Relaxed crystal structures

Ca4LaO(BO3)3 (Cm), relaxed in PBE:
{"group": "Cm", "cell": {"a": 8.206, "b": 16.208, "c": 3.655, "beta": 101.43}, "sites": [["Ca", "4b", 0, 0.1143, 0], ["Ca", "4b", 0.1278, 0.3192, 0.3386], ["La", "2a", 0.3537, 0, 0.6681], ["B", "2a", 0.7401, 0, 0.3766], ["B", "4b", 0.3108, 0.1963, 0.7555], ["O", "2a", 0.1753, 0, 0.0845], ["O", "2a", 0.5669, 0, 0.2826], ["O", "4b", 0.1579, 0.1694, 0.5577], ["O", "4b", 0.3202, 0.2715, 0.9383], ["O", "4b", 0.3247, 0.4255, 0.4233], ["O", "4b", 0.4529, 0.1485, 0.7644]]}

LaHfTaO6 (Cm), relaxed in PBE:
{"group": "Cm", "cell": {"a": 10.398, "b": 3.954, "c": 7.478, "beta": 118.03}, "sites": [["La", "2a", 0, 0, 0], ["Hf", "2a", 0.8168, 0, 0.3797], ["Ta", "2a", 0.1689, 0, 0.6028], ["O", "2a", 0.9811, 0, 0.3116], ["O", "2a", 0.0191, 0, 0.6797], ["O", "2a", 0.6479, 0, 0.1049], ["O", "2a", 0.333, 0, 0.8614], ["O", "2a", 0.277, 0, 0.4191], ["O", "2a", 0.6973, 0, 0.5736]]}

LaHf3TaO10 (Cm), relaxed in PBE:
{"group": "Cm", "cell": {"a": 10.67, "b": 3.972, "c": 10.742, "beta": 103.65}, "sites": [["La", "2a", 0, 0, 0], ["Hf", "2a", 0.7367, 0, 0.2327], ["Hf", "2a", 0.0481, 0, 0.3608], ["Hf", "2a", 0.9321, 0, 0.6138], ["Ta", "2a", 0.2414, 0, 0.7445], ["O", "2a", 0.9107, 0, 0.1871], ["O", "2a", 0.5958, 0, 0.3534], ["O", "2a", 0.8746, 0, 0.4205], ["O", "2a", 0.1887, 0, 0.2432], ["O", "2a", 0.107, 0, 0.5627], ["O", "2a", 0.7729, 0, 0.7219], ["O", "2a", 0.0777, 0, 0.7911], ["O", "2a", 0.3846, 0, 0.6359], ["O", "2a", 0.6187, 0, 0.0567], ["O", "2a", 0.3526, 0, 0.9065]]}

LaHf4TaO12 (Imm2), relaxed in PBE:
{"group": "Imm2", "cell": {"a": 4.038, "b": 4.018, "c": 33.469}, "sites": [["La", "2a", 0, 0, 0], ["Hf", "2b", 0, 0.5, 0.5889], ["Hf", "2a", 0, 0, 0.6681], ["Hf", "2b", 0, 0.5, 0.2473], ["Hf", "2a", 0, 0, 0.3267], ["Ta", "2b", 0, 0.5, 0.9056], ["O", "2b", 0, 0.5, 0.526], ["O", "2a", 0, 0, 0.0754], ["O", "2a", 0, 0, 0.6054], ["O", "2b", 0, 0.5, 0.6546], ["O", "2b", 0, 0.5, 0.1847], ["O", "2a", 0, 0, 0.7338], ["O", "2a", 0, 0, 0.2642], ["O", "2b", 0, 0.5, 0.3129], ["O", "2b", 0, 0.5, 0.8432], ["O", "2a", 0, 0, 0.3937], ["O", "2a", 0, 0, 0.9086], ["O", "2b", 0, 0.5, 0.9626]]}
